Relaxed structures: P4/nmm SrHCl(001) on P42/mnm TiO2(100)

5 cells of SrHCl(001) on 6 of TiO2(100), with [2-10] along [001]; the film is strained by +0.5% and −2.9% in the plane and +1.5% along its normal. The learned potential PET-MAD placed the film on the substrate, for up to three pairs of terminations. DFT then relaxed up to 6 Å on each side of the interface, with the rest of the substrate held and the rest of the film rigid, and the same atoms of each slab alone.

The interface (30 Cl, 30 H, 96 O, 30 Sr and 48 Ti atoms), relaxed in r2SCAN+rVV10:
234
Lattice="8.8722 0 0 0 9.175 0 0 0 53.76" pbc="T T F"
O 2.956 1.715 7.216
O 5.913 1.715 7.216
O 8.87 1.715 7.216
O 2.956 6.302 7.216
O 5.913 6.302 7.216
O 8.87 6.302 7.216
Ti 1.475 2.211 8.191
Ti 4.433 2.211 8.191
Ti 7.39 2.211 8.191
Ti 1.475 6.798 8.191
Ti 4.433 6.798 8.191
Ti 7.39 6.798 8.191
O 0.003 3.413 8.973
O 2.96 3.413 8.973
O 5.918 3.413 8.973
O 0.003 8 8.973
O 2.96 8 8.973
O 5.918 8 8.973
O 1.48 1.005 9.56
O 4.437 1.005 9.56
O 7.394 1.005 9.56
O 1.48 5.592 9.56
O 4.437 5.592 9.56
O 7.394 5.592 9.56
Ti 2.948 4.555 10.433
Ti 5.905 4.555 10.433
Ti 8.863 4.555 10.433
Ti 2.948 9.142 10.433
Ti 5.905 9.142 10.433
Ti 8.863 9.142 10.433
O 1.478 3.74 11.328
O 4.436 3.74 11.328
O 7.393 3.74 11.328
O 1.478 8.327 11.328
O 4.436 8.327 11.328
O 7.393 8.327 11.328
O 0.001 1.45 11.842
O 2.958 1.45 11.842
O 5.915 1.45 11.842
O 0.001 6.037 11.842
O 2.958 6.037 11.842
O 5.915 6.037 11.842
Ti 1.479 2.294 12.747
Ti 4.436 2.294 12.747
Ti 7.394 2.294 12.747
Ti 1.479 6.881 12.747
Ti 4.436 6.881 12.747
Ti 7.394 6.881 12.747
O 0 3.192 13.645
O 2.957 3.192 13.645
O 5.915 3.192 13.645
O 0 7.779 13.645
O 2.957 7.779 13.645
O 5.915 7.779 13.645
O 1.479 0.898 14.142
O 4.436 0.898 14.142
O 7.394 0.898 14.142
O 1.479 5.485 14.142
O 4.436 5.485 14.142
O 7.394 5.485 14.142
Ti 0 0 15.04
Ti 2.957 0 15.04
Ti 5.915 0 15.04
Ti 0 4.588 15.04
Ti 2.957 4.588 15.04
Ti 5.915 4.588 15.04
O 1.479 3.689 15.938
O 4.436 3.689 15.938
O 7.394 3.689 15.938
O 1.479 8.277 15.938
O 4.436 8.277 15.938
O 7.394 8.277 15.938
O 0 1.396 16.436
O 2.957 1.396 16.436
O 5.915 1.396 16.436
O 0 5.983 16.436
O 2.957 5.983 16.436
O 5.915 5.983 16.436
Ti 1.479 2.294 17.334
Ti 4.436 2.294 17.334
Ti 7.394 2.294 17.334
Ti 1.479 6.881 17.334
Ti 4.436 6.881 17.334
Ti 7.394 6.881 17.334
O 0 3.192 18.232
O 2.957 3.192 18.232
O 5.915 3.192 18.232
O 0 7.779 18.232
O 2.957 7.779 18.232
O 5.915 7.779 18.232
O 1.479 0.898 18.73
O 4.436 0.898 18.73
O 7.394 0.898 18.73
O 1.479 5.485 18.73
O 4.436 5.485 18.73
O 7.394 5.485 18.73
Ti 0 0 19.628
Ti 2.957 0 19.628
Ti 5.915 0 19.628
Ti 0 4.588 19.628
Ti 2.957 4.588 19.628
Ti 5.915 4.588 19.628
O 1.474 3.735 20.526
O 4.438 3.722 20.518
O 7.397 3.726 20.53
O 1.481 8.317 20.51
O 4.438 8.314 20.536
O 7.389 8.314 20.523
O 2.957 1.43 21.041
O 2.986 6.018 21.042
O 8.852 6.026 21.024
O 5.923 1.423 21.057
O 8.865 1.436 21.052
O 5.908 6.013 21.067
Ti 4.434 2.245 21.933
Ti 1.474 2.276 21.942
Ti 7.398 2.272 21.949
Ti 1.478 6.835 21.904
Ti 4.444 6.874 21.947
Ti 7.394 6.853 21.948
O 0.008 3.297 22.846
O 2.939 3.308 22.767
O 5.925 3.308 22.768
O 0.011 7.89 22.763
O 2.948 7.88 22.794
O 5.918 7.897 22.804
O 1.455 5.672 23.31
O 1.496 1.102 23.371
O 4.428 1.104 23.395
O 7.39 1.116 23.425
O 7.41 5.683 23.404
O 4.438 5.716 23.451
Ti 2.971 4.523 24.131
Ti 8.871 9.088 24.14
Ti 5.904 4.471 24.171
Ti 8.857 4.531 24.217
Ti 2.956 9.084 24.165
Ti 5.931 9.086 24.216
O 4.42 3.813 25.002
O 4.434 8.543 25.128
O 7.425 8.471 25.084
O 1.462 8.607 25.139
O 7.374 3.961 25.174
O 1.507 4.193 25.209
Cl 6.29 0.843 27.446
Cl 8.178 6.222 27.431
Cl 1.053 2.388 27.542
Cl 4.598 4.478 27.764
Cl 2.846 8.005 27.758
Sr 7.276 3.473 28.572
Sr 0.159 8.947 28.62
Sr 3.701 1.631 28.712
Sr 1.917 5.292 28.666
Sr 5.497 7.16 28.683
H 8.128 1.622 30.03
H 0.15 4.368 30.04
H 7.267 8.072 30.045
H 1.915 0.703 30.093
H 5.51 2.553 30.065
H 2.795 3.457 30.073
H 6.42 5.322 30.057
H 3.709 6.223 30.112
H 1.012 7.113 30.068
H 4.631 8.993 30.084
Sr 6.382 0.727 31.496
Sr 1.033 2.539 31.479
Sr 4.607 4.389 31.452
Sr 8.147 6.214 31.498
Sr 2.818 8.048 31.465
Cl 3.71 1.631 32.531
Cl 7.259 3.466 32.531
Cl 1.936 5.301 32.531
Cl 5.485 7.136 32.531
Cl 0.161 8.971 32.531
Cl 6.372 0.714 34.605
Cl 1.049 2.549 34.605
Cl 4.598 4.384 34.605
Cl 8.147 6.219 34.605
Cl 2.824 8.054 34.605
Sr 3.71 1.631 35.662
Sr 7.259 3.466 35.662
Sr 1.936 5.301 35.662
Sr 5.484 7.136 35.662
Sr 0.161 8.971 35.662
H 1.934 0.715 37.095
H 8.146 1.631 37.089
H 5.483 2.55 37.095
H 2.823 3.466 37.089
H 0.16 4.385 37.095
H 6.371 5.301 37.089
H 3.709 6.22 37.095
H 1.048 7.136 37.089
H 7.257 8.055 37.095
H 4.597 8.971 37.089
Sr 6.371 0.715 38.52
Sr 1.048 2.55 38.52
Sr 4.597 4.385 38.52
Sr 8.146 6.22 38.52
Sr 2.822 8.055 38.52
Cl 3.71 1.631 39.577
Cl 7.259 3.466 39.577
Cl 1.936 5.301 39.577
Cl 5.485 7.136 39.577
Cl 0.161 8.971 39.577
Cl 6.372 0.714 41.651
Cl 1.049 2.549 41.651
Cl 4.598 4.384 41.651
Cl 8.147 6.219 41.651
Cl 2.824 8.054 41.651
Sr 3.705 1.632 42.726
Sr 7.254 3.467 42.726
Sr 1.931 5.302 42.726
Sr 5.48 7.137 42.726
Sr 0.157 8.972 42.726
H 1.935 0.717 44.148
H 8.143 1.631 44.144
H 5.484 2.552 44.148
H 2.819 3.466 44.144
H 0.161 4.387 44.148
H 6.368 5.301 44.144
H 3.71 6.222 44.148
H 1.045 7.136 44.144
H 7.259 8.057 44.148
H 4.594 8.971 44.144
Sr 6.375 0.717 45.565
Sr 1.052 2.552 45.565
Sr 4.601 4.387 45.565
Sr 8.149 6.222 45.565
Sr 2.826 8.057 45.565
Cl 3.714 1.635 46.709
Cl 7.263 3.47 46.709
Cl 1.94 5.305 46.709
Cl 5.489 7.14 46.709
Cl 0.166 8.975 46.709

The strained slab of P4/nmm SrHCl(001) alone (30 Cl, 30 H and 30 Sr atoms), relaxed in r2SCAN+rVV10:
90
Lattice="8.8722 0 0 0 9.175 0 0 0 33.6" pbc="T T F"
Cl 6.376 0.713 7.219
Cl 1.052 2.548 7.219
Cl 4.601 4.383 7.22
Cl 8.15 6.218 7.219
Cl 2.827 8.053 7.219
Sr 3.714 1.631 8.343
Sr 7.263 3.465 8.343
Sr 1.939 5.302 8.343
Sr 5.488 7.136 8.343
Sr 0.165 8.972 8.343
H 1.94 0.712 9.764
H 8.15 1.63 9.76
H 5.488 2.547 9.764
H 2.826 3.465 9.759
H 0.165 4.382 9.765
H 6.375 5.3 9.759
H 3.714 6.217 9.764
H 1.052 7.135 9.759
H 7.263 8.052 9.764
H 4.601 8.97 9.759
Sr 6.375 0.711 11.185
Sr 1.052 2.547 11.185
Sr 4.601 4.382 11.184
Sr 8.15 6.216 11.185
Sr 2.827 8.052 11.185
Cl 3.713 1.627 12.241
Cl 7.262 3.462 12.241
Cl 1.939 5.297 12.241
Cl 5.488 7.132 12.241
Cl 0.164 8.967 12.241
Cl 6.375 0.71 14.314
Cl 1.052 2.545 14.314
Cl 4.601 4.38 14.314
Cl 8.15 6.215 14.314
Cl 2.827 8.05 14.314
Sr 3.713 1.627 15.372
Sr 7.262 3.462 15.372
Sr 1.939 5.297 15.372
Sr 5.488 7.133 15.372
Sr 0.164 8.967 15.372
H 1.937 0.711 16.805
H 8.149 1.627 16.799
H 5.486 2.546 16.805
H 2.826 3.462 16.799
H 0.163 4.381 16.805
H 6.375 5.297 16.799
H 3.712 6.216 16.805
H 1.051 7.132 16.799
H 7.261 8.051 16.805
H 4.6 8.967 16.799
Sr 6.374 0.711 18.23
Sr 1.051 2.546 18.23
Sr 4.6 4.381 18.23
Sr 8.149 6.216 18.23
Sr 2.825 8.051 18.23
Cl 3.713 1.627 19.287
Cl 7.262 3.462 19.287
Cl 1.939 5.297 19.287
Cl 5.488 7.132 19.287
Cl 0.164 8.967 19.287
Cl 6.375 0.71 21.36
Cl 1.052 2.545 21.36
Cl 4.601 4.38 21.36
Cl 8.15 6.215 21.36
Cl 2.827 8.05 21.36
Sr 3.709 1.628 22.435
Sr 7.257 3.463 22.435
Sr 1.934 5.298 22.435
Sr 5.483 7.133 22.435
Sr 0.16 8.968 22.435
H 1.938 0.713 23.857
H 8.146 1.627 23.853
H 5.487 2.548 23.857
H 2.822 3.462 23.853
H 0.164 4.383 23.857
H 6.371 5.297 23.853
H 3.713 6.218 23.857
H 1.048 7.133 23.853
H 7.262 8.053 23.857
H 4.597 8.967 23.853
Sr 6.378 0.713 25.274
Sr 1.055 2.548 25.274
Sr 4.604 4.383 25.274
Sr 8.153 6.218 25.274
Sr 2.829 8.053 25.274
Cl 3.717 1.631 26.419
Cl 7.266 3.466 26.419
Cl 1.943 5.301 26.419
Cl 5.492 7.136 26.419
Cl 0.169 8.971 26.419
